Relaxed point defects in Mo3Br2Se2 (P-1)

Each is one defect in a periodic cell, named by the atoms that it adds and removes. Nearby atoms may have rearranged, and its site needn't be the most stable one. Unless it was free, the lattice is the bulk crystal's, which may come from another functional.

One interstitial H atom (Br16HMo24Se16, charge +1), loosely relaxed in r2SCAN+rVV10:
57
Lattice="6.1809 6.2902 6.5136 -6.8927 7.2283 -6.7096 -7.7316 6.4119 6.772" pbc="T T T"
Mo -5.511 9.795 -3.123
Mo -3.873 5.334 -2.808
Br -8.065 8.79 -2.495
Se -4.624 7.759 -1.884
Mo -3.334 9.95 -1.701
Mo -2.974 3.18 -1.606
Mo -10.275 10.003 -1.579
Br -2.016 12.23 -1.502
Br -1.652 5.457 -1.418
Br -8.945 12.282 -1.397
Se -5.539 11.104 -0.945
Se -2.473 9.23 0.723
Se -2.11 2.471 0.835
Se -9.418 9.29 0.872
Br -6.001 8.111 1.326
Mo -4.681 10.392 1.505
Se -3.387 12.585 1.665
Se -3.016 5.822 1.778
Se -10.32 12.626 1.818
Br 0.075 11.543 2.29
Br 0.446 4.786 2.377
Br -6.884 11.604 2.421
Mo -4.125 14.995 2.623
Mo -3.777 8.234 2.704
Mo -11.082 15.042 2.783
Mo -2.487 10.553 2.893
Mo -2.122 3.788 3.014
Mo -9.431 10.599 3.06
Mo 1.021 9.316 3.497
Mo -6.283 16.141 3.537
Mo -5.937 9.379 3.624
Mo 2.668 4.88 3.797
Mo -4.649 11.701 3.811
Mo -4.278 4.934 3.929
Br -1.539 8.32 4.101
Br -8.849 15.141 4.184
Br -8.491 8.377 4.261
Se 1.906 7.282 4.738
Se -5.394 14.105 4.768
Se -5.03 7.349 4.866
Mo -3.745 9.546 4.992
Br -2.424 11.821 5.195
Se 0.999 10.631 5.681
Se -6.298 17.456 5.717
Se -5.939 10.699 5.808
Se -2.805 8.981 7.449
H -3.058 7.51 7.723
Br 0.542 7.642 7.947
Br -6.76 14.46 7.972
Br -6.386 7.706 8.07
Mo 1.868 9.925 8.131
Mo -5.445 16.736 8.158
Mo -5.079 9.996 8.254
Se -3.777 12.178 8.442
Br -0.341 11.152 9.059
Mo -4.545 14.585 9.369
Mo -2.882 10.15 9.703

One interstitial H atom (Br16HMo24Se16, charge -1), loosely relaxed in r2SCAN+rVV10:
57
Lattice="6.1809 6.2902 6.5136 -6.8927 7.2283 -6.7096 -7.7316 6.4119 6.772" pbc="T T T"
Mo -5.518 9.74 -3.126
Mo -3.929 5.27 -2.779
Br -8.094 8.758 -2.497
Se -4.599 7.729 -1.869
Mo -3.349 9.944 -1.699
Mo -10.305 9.969 -1.566
Br -1.718 5.251 -1.368
Br -8.932 12.217 -1.405
Se -5.576 11.049 -0.932
Se -2.421 9.261 0.715
Se -2.209 2.385 0.799
Se -9.555 9.155 0.929
Br 0.737 8.108 1.134
Br -5.895 8.109 1.318
Br -6.406 14.846 1.279
Mo -4.611 10.399 1.515
Se -3.345 12.594 1.666
Se -3.026 5.777 1.766
Se -10.269 12.54 1.913
Br 0.394 4.7 2.327
Br 0.056 11.649 2.271
Br -6.844 11.553 2.455
Mo -4.172 14.96 2.634
Mo -3.676 8.235 2.71
Mo -11.061 15.026 2.769
Mo -2.415 10.568 2.911
Mo -2.153 3.728 2.992
Mo -9.543 10.39 3.14
Mo 0.785 9.354 3.472
Mo -5.776 9.374 3.647
Mo -6.317 16.137 3.559
Mo 2.59 4.846 3.793
Mo -4.574 11.708 3.827
Mo -4.271 4.912 3.929
Br -1.555 8.272 4.156
Br -7.979 8.418 4.177
Br -8.854 15.13 4.202
Se 1.517 7.206 4.706
Se -5.44 14.089 4.782
Se -4.882 7.337 4.886
Mo 2.943 9.312 4.905
Mo -3.634 9.556 5.042
Br 4.798 5.055 5.182
Br -2.371 11.861 5.22
Se 0.837 10.654 5.7
Se -6.299 17.475 5.728
Se -5.852 10.705 5.819
Se -2.841 8.823 7.519
Br -6.371 7.673 8.043
Mo 1.815 9.896 8.13
Mo -5.526 16.719 8.188
Mo -5.069 9.955 8.258
Se -3.836 12.172 8.471
Br -0.358 11.159 9.091
Mo -4.834 14.496 9.419
Mo -2.924 10.143 9.696
H -3.879 14.333 10.894

One interstitial H atom (Br16HMo24Se16, atomic moments summing to 0.9 μB), relaxed in r2SCAN+rVV10:
57
Lattice="6.1809 6.2902 6.5136 -6.8927 7.2283 -6.7096 -7.7316 6.4119 6.772" pbc="T T T"
Mo -5.523 9.744 -3.12
Mo -3.905 5.294 -2.793
Br -8.093 8.759 -2.493
Se -4.609 7.727 -1.866
Mo -3.346 9.938 -1.701
Mo -10.301 9.974 -1.573
Br -1.699 5.32 -1.377
Br -8.942 12.232 -1.402
Se -5.567 11.059 -0.933
Se -2.433 9.247 0.723
Se -2.175 2.402 0.818
Se -9.518 9.191 0.908
Br 0.822 8.08 1.16
Br -5.925 8.099 1.32
Br -6.397 14.848 1.272
Mo -4.635 10.387 1.513
Se -3.367 12.584 1.67
Se -3.028 5.786 1.774
Se -10.29 12.566 1.883
Br 0.399 4.716 2.348
Br 0.071 11.601 2.28
Br -6.871 11.561 2.442
Mo -4.165 14.961 2.633
Mo -3.707 8.229 2.713
Mo -11.074 15.029 2.767
Mo -2.447 10.558 2.913
Mo -2.147 3.741 3.002
Mo -9.501 10.46 3.114
Mo 0.886 9.335 3.481
Mo -5.833 9.363 3.638
Mo -6.313 16.131 3.556
Mo 2.607 4.844 3.79
Mo -4.607 11.693 3.826
Mo -4.279 4.913 3.931
Br -1.543 8.297 4.137
H 3.677 7.86 4.222
Br -8.117 8.415 4.175
Br -8.857 15.126 4.19
Se 1.589 7.226 4.731
Se -5.431 14.086 4.78
Se -4.936 7.332 4.879
Mo 3.037 9.379 4.956
Mo -3.676 9.542 5.038
Br 4.818 5.034 5.179
Br -2.394 11.839 5.217
Se 0.899 10.639 5.692
Se -6.305 17.461 5.728
Se -5.893 10.687 5.814
Se -2.861 8.812 7.507
Br -6.39 7.668 8.057
Mo 1.825 9.899 8.135
Mo -5.492 16.724 8.18
Mo -5.084 9.95 8.256
Se -3.823 12.155 8.445
Br -0.356 11.143 9.074
Mo -4.714 14.494 9.37
Mo -2.922 10.131 9.684
